Relaxed surfaces of PdTiF6 (R-3)

Miller indices refer to the conventional cell with roughly a = 5.2 Å, c = 14.1 Å. A slab's termination, or an adsorbate's site, needn't be the most stable one. Unless it was free, the lattice is the bulk crystal's, which may come from another functional.

A (01-12) slab with H added as an adsorbate (24 F, 1 H, 4 Pd and 4 Ti atoms, net moment 1 μB), relaxed in r2SCAN with the first 18 atoms held:
33
Lattice="5.5658 0 0 0 10.3054 0 0 0 21.9365" pbc="T T F"
F 2.64 1.845 6.127
F 2.64 6.997 6.127
F 4.363 3.503 7.291
F 1.757 4.092 7.309
F 4.363 8.656 7.291
F 1.757 9.245 7.309
Ti 2.78 2.565 7.734
Ti 2.78 7.717 7.734
Pd 0.011 5.136 7.953
Pd 0.011 10.289 7.953
F 1.2 1.718 8.34
F 1.2 6.871 8.34
F 3.813 1.111 8.365
F 3.813 6.264 8.365
F 2.972 3.307 9.521
F 2.972 8.46 9.521
F 0.208 4.422 9.915
F 0.208 9.575 9.915
F 1.957 0.883 11.075
F 4.9 1.465 11.052
F 1.963 6.011 11.12
F 4.92 6.6 11.1
Pd 3.164 2.555 11.529
Pd 3.159 7.743 11.483
Ti 0.385 0.016 11.695
Ti 0.392 5.137 11.699
F 1.429 3.608 12.108
F 4.37 4.187 12.125
F 1.424 8.812 12.132
F 4.376 9.379 12.143
H 3.273 2.059 12.918
F 0.518 0.753 13.294
F 0.516 5.823 13.324

A (01-12) slab with H added as an adsorbate (24 F, 1 H, 4 Pd and 4 Ti atoms, net moment 1 μB), relaxed in r2SCAN with the first 18 atoms held:
33
Lattice="5.5658 0 0 0 10.3054 0 0 0 21.9365" pbc="T T F"
F 2.64 1.845 6.127
F 2.64 6.997 6.127
F 4.363 3.503 7.291
F 1.757 4.092 7.309
F 4.363 8.656 7.291
F 1.757 9.245 7.309
Ti 2.78 2.565 7.734
Ti 2.78 7.717 7.734
Pd 0.011 5.136 7.953
Pd 0.011 10.289 7.953
F 1.2 1.718 8.34
F 1.2 6.871 8.34
F 3.813 1.111 8.365
F 3.813 6.264 8.365
F 2.972 3.307 9.521
F 2.972 8.46 9.521
F 0.208 4.422 9.915
F 0.208 9.575 9.915
F 2.341 0.818 10.803
F 2.114 5.72 10.934
F 5.259 1.559 11.022
F 5.093 6.594 11.213
Pd 3.401 2.613 11.444
Pd 3.28 7.634 11.458
Ti 0.806 0.144 11.551
Ti 0.594 5.091 11.701
F 1.57 8.8 11.986
H 4.151 8.981 12.004
F 1.557 3.486 12.081
F 4.556 4.176 12.247
F 4.681 9.794 12.469
F 1.197 0.858 13.118
F 0.909 5.808 13.29

A (01-12) slab with H added as an adsorbate (24 F, 1 H, 4 Pd and 4 Ti atoms, net moment 1 μB), relaxed in r2SCAN with the first 18 atoms held:
33
Lattice="5.5658 0 0 0 10.3054 0 0 0 21.9365" pbc="T T F"
F 2.64 1.845 6.127
F 2.64 6.997 6.127
F 4.363 3.503 7.291
F 1.757 4.092 7.309
F 4.363 8.656 7.291
F 1.757 9.245 7.309
Ti 2.78 2.565 7.734
Ti 2.78 7.717 7.734
Pd 0.011 5.136 7.953
Pd 0.011 10.289 7.953
F 1.2 1.718 8.34
F 1.2 6.871 8.34
F 3.813 1.111 8.365
F 3.813 6.264 8.365
F 2.972 3.307 9.521
F 2.972 8.46 9.521
F 0.208 4.422 9.915
F 0.208 9.575 9.915
F 4.881 1.564 10.749
F 5.234 6.709 10.803
H 4.359 7.163 11.116
F 2.048 5.95 11.232
F 1.836 0.879 11.257
Pd 3.173 2.535 11.462
Pd 2.838 7.924 11.553
Ti 0.151 0.113 11.695
Ti 0.479 5.045 11.708
F 4.383 4.231 12.042
F 4.014 9.639 11.962
F 1.45 3.593 12.256
F 0.929 8.974 12.48
F 5.527 1.106 13.162
F 0.325 5.948 13.213

A (01-12) slab (24 F, 4 Pd and 4 Ti atoms), relaxed in r2SCAN with the first 18 atoms held:
32
Lattice="5.5658 0 0 0 10.3054 0 0 0 21.9365" pbc="T T F"
F 2.64 1.845 6.127
F 2.64 6.997 6.127
F 4.363 3.503 7.291
F 1.757 4.092 7.309
F 4.363 8.656 7.291
F 1.757 9.245 7.309
Ti 2.78 2.565 7.734
Ti 2.78 7.717 7.734
Pd 0.011 5.136 7.953
Pd 0.011 10.289 7.953
F 1.2 1.718 8.34
F 1.2 6.871 8.34
F 3.813 1.111 8.365
F 3.813 6.264 8.365
F 2.972 3.307 9.521
F 2.972 8.46 9.521
F 0.208 4.422 9.915
F 0.208 9.575 9.915
F 1.978 0.857 11.097
F 4.933 1.465 11.07
F 1.979 6.01 11.101
F 4.933 6.618 11.076
Pd 3.168 2.59 11.482
Pd 3.168 7.744 11.484
Ti 0.399 0.01 11.703
Ti 0.399 5.162 11.704
F 1.423 3.635 12.127
F 4.381 4.224 12.143
F 1.422 8.789 12.129
F 4.381 9.378 12.145
F 0.536 0.731 13.309
F 0.536 5.878 13.313
